Relaxed surfaces of Tc3Zr4SbBa (Cmmm)

Miller indices refer to the conventional cell with roughly a = 4.7 Å, b = 39.8 Å, c = 4.7 Å. A slab's termination, or an adsorbate's site, needn't be the most stable one. Unless it was free, the lattice is the bulk crystal's, which may come from another functional.

A (010) slab (2 Ba, 2 Sb, 6 Tc and 8 Zr atoms), relaxed in r2SCAN:
18
Lattice="4.6415 0 0 0 4.6764 0 0 0 32.0592" pbc="T T F"
Ba 2.321 0 7.932
Sb 0 2.338 9.043
Zr 0 0 11.214
Zr 2.321 2.338 11.216
Tc 2.321 0 12.666
Tc 0 2.338 12.721
Zr 0 0 14.411
Zr 2.321 2.338 14.412
Tc 2.321 0 16.03
Tc 0 2.338 16.03
Zr 0 0 17.648
Zr 2.321 2.338 17.647
Tc 0 2.338 19.339
Tc 2.321 0 19.393
Zr 0 0 20.846
Zr 2.321 2.338 20.843
Sb 0 2.338 23.017
Ba 2.321 0 24.127
